Relaxed crystal structures

Mg4InPTe4 (Imm2), relaxed in HSE06:
{"group": "Imm2", "cell": {"a": 4.425, "b": 22.632, "c": 6.367}, "sites": [["In", "2a", 0, 0, 0], ["P", "2b", 0, 0.5, 0.7073], ["Mg", "4d", 0, 0.4101, 0.9394], ["Te", "4d", 0, 0.0967, 0.71], ["Mg", "4d", 0, 0.1999, 0.9551], ["Te", "4d", 0, 0.3028, 0.7165]]}

Mg4InSbTe4 (Imm2), relaxed in HSE06:
{"group": "Imm2", "cell": {"a": 4.596, "b": 23.032, "c": 6.464}, "sites": [["In", "2a", 0, 0, 0], ["Sb", "2b", 0, 0.5, 0.7428], ["Mg", "4d", 0, 0.3994, 0.9819], ["Te", "4d", 0, 0.1008, 0.7359], ["Mg", "4d", 0, 0.1995, 0.9931], ["Te", "4d", 0, 0.2982, 0.7404]]}

Mg4InSbTe4 (Cm), relaxed in HSE06:
{"group": "Cm", "cell": {"a": 15.255, "b": 4.592, "c": 11.257, "beta": 119.74}, "sites": [["In", "2a", 0.003, 0, 0.005], ["Mg", "2a", 0.1956, 0, 0.7948], ["Mg", "2a", 0.3914, 0, 0.593], ["Mg", "2a", 0.5938, 0, 0.3952], ["Mg", "2a", 0.7973, 0, 0.1966], ["Sb", "2a", 0.5996, 0, 0.1503], ["Te", "2a", 0.7957, 0, 0.9438], ["Te", "2a", -0.0059, 0, 0.7428], ["Te", "2a", 0.1941, 0, 0.5471], ["Te", "2a", 0.3958, 0, 0.3481]]}

Mg3ZnInSbTe4 (Cm), relaxed in HSE06:
{"group": "Cm", "cell": {"a": 15.119, "b": 4.551, "c": 11.126, "beta": 119.78}, "sites": [["In", "2a", 0.001, 0, 0.005], ["Mg", "2a", 0.1907, 0, 0.782], ["Mg", "2a", 0.3868, 0, 0.5855], ["Zn", "2a", 0.5924, 0, 0.3848], ["Mg", "2a", 0.7995, 0, 0.1955], ["Sb", "2a", 0.6008, 0, 0.1539], ["Te", "2a", 0.7914, 0, 0.9362], ["Te", "2a", 0.9907, 0, 0.7398], ["Te", "2a", 0.1851, 0, 0.5287], ["Te", "2a", 0.4027, 0, 0.346]]}

Mg4InAsTe4 (Cmc21), relaxed in HSE06:
{"group": "Cmc2_1", "cell": {"a": 22.802, "b": 7.815, "c": 7.332}, "sites": [["In", "4a", 0, 0.3666, 0.012], ["As", "4a", 0, 0.3294, 0.3667], ["Mg", "8b", 0.0938, 0.8243, 0.9813], ["Te", "8b", 0.0966, 0.8296, 0.3674], ["Mg", "8b", 0.199, 0.3351, 0.9876], ["Te", "8b", 0.1991, 0.3271, 0.3676]]}

Mg2InSbTe2 (Cmc21), relaxed in HSE06:
{"group": "Cmc2_1", "cell": {"a": 4.583, "b": 23.961, "c": 7.514}, "sites": [["In", "4a", 0, 0.2737, 0.003], ["Sb", "4a", 0, 0.2809, 0.3766], ["Mg", "4a", 0, 0.609, 1.0063], ["Te", "4a", 0, 0.6113, 0.383], ["Mg", "4a", 0, 0.9431, 1.0123], ["Te", "4a", 0, 0.9471, 0.3852]]}

Mg4InSbTe4 (Cmc21), relaxed in HSE06:
{"group": "Cmc2_1", "cell": {"a": 4.591, "b": 39.822, "c": 7.499}, "sites": [["In", "4a", 0, 0.6637, 0.993], ["Mg", "4a", 0, 0.0658, 0.0097], ["Mg", "4a", 0, 0.2665, 0.005], ["Mg", "4a", 0, 0.4665, 0.0108], ["Mg", "4a", 0, 0.8669, -0.0015], ["Sb", "4a", 0, 0.8682, 0.3724], ["Te", "4a", 0, 0.0664, 0.3841], ["Te", "4a", 0, 0.2665, 0.3811], ["Te", "4a", 0, 0.4674, 0.385], ["Te", "4a", 0, 0.6678, 0.3758]]}

Ba2InSbTe2 (Pnma), relaxed in HSE06:
{"group": "Pnma", "cell": {"a": 10, "b": 4.75, "c": 19.276}, "sites": [["Ba", "4c", 0.4275, 0.25, 0.7162], ["Ba", "4c", 0.2493, 0.25, 0.4628], ["In", "4c", 0.3762, 0.25, 0.1331], ["Te", "4c", 0.3074, 0.25, 0.2772], ["Te", "4c", 0.1136, 0.25, 0.074], ["Sb", "4c", 0.9901, 0.25, 0.5949]]}

Mg4InPTe4 (Cmc21), relaxed in HSE06:
{"group": "Cmc2_1", "cell": {"a": 22.695, "b": 7.763, "c": 7.257}, "sites": [["In", "4a", 0, 0.3715, 0.014], ["P", "4a", 0, 0.3363, 0.3615], ["Mg", "8b", 0.0902, 0.8208, 0.9732], ["Te", "8b", 0.0951, 0.8292, 0.3633], ["Mg", "8b", 0.199, 0.3341, 0.9807], ["Te", "8b", 0.1977, 0.3252, 0.3636]]}

Mg4InSbTe4 (C2221), relaxed in HSE06:
{"group": "C222_1", "cell": {"a": 32.255, "b": 6.503, "c": 6.517}, "sites": [["In", "4a", 0.0435, 0, 0], ["Mg", "4a", 0.2491, 0, 0], ["Mg", "4a", 0.4472, 0, 0], ["Mg", "4a", 0.6508, 0, 0], ["Mg", "4a", 0.8494, 0, 0], ["Sb", "4b", 0, 0.2713, 0.25], ["Te", "8c", 0.2004, 0.2523, 0.2526], ["Te", "8c", 0.3987, 0.2557, 0.2563]]}

Mg4InSbTe4 (P21), relaxed in HSE06:
{"group": "P2_1", "cell": {"a": 10.268, "b": 6.5, "c": 10.242, "beta": 89.8}, "sites": [["In", "2a", 0.0446, 0, 0.8682], ["Mg", "2a", 0.4522, 0.0068, 0.6515], ["Mg", "2a", 0.8486, -0.0064, 0.4484], ["Mg", "2a", 0.248, -0.0037, 0.2542], ["Mg", "2a", 0.648, 0.0107, 0.053], ["Sb", "2a", 0.1625, 0.2518, 0.0536], ["Te", "2a", 0.5502, 0.2557, 0.8493], ["Te", "2a", 0.9521, 0.2403, 0.6482], ["Te", "2a", 0.3521, 0.2508, 0.4509], ["Te", "2a", 0.7514, 0.2579, 0.254]]}

Mg4InPTe4 (P21), relaxed in HSE06:
{"group": "P2_1", "cell": {"a": 10.042, "b": 6.318, "c": 10.07, "beta": 90.09}, "sites": [["In", "2a", 0.0399, 0, 0.8823], ["Mg", "2a", 0.4526, 0.0092, 0.6539], ["Mg", "2a", 0.8501, 1.0015, 0.4477], ["Mg", "2a", 0.2399, 0.0243, 0.2324], ["Mg", "2a", 0.6653, 0.9747, 0.0427], ["P", "2a", 0.1459, 0.2515, 0.048], ["Te", "2a", 0.5553, 0.2562, 0.856], ["Te", "2a", 0.9496, 0.2452, 0.6581], ["Te", "2a", 0.3485, 0.2494, 0.4469], ["Te", "2a", 0.7535, 0.2566, 0.2427]]}
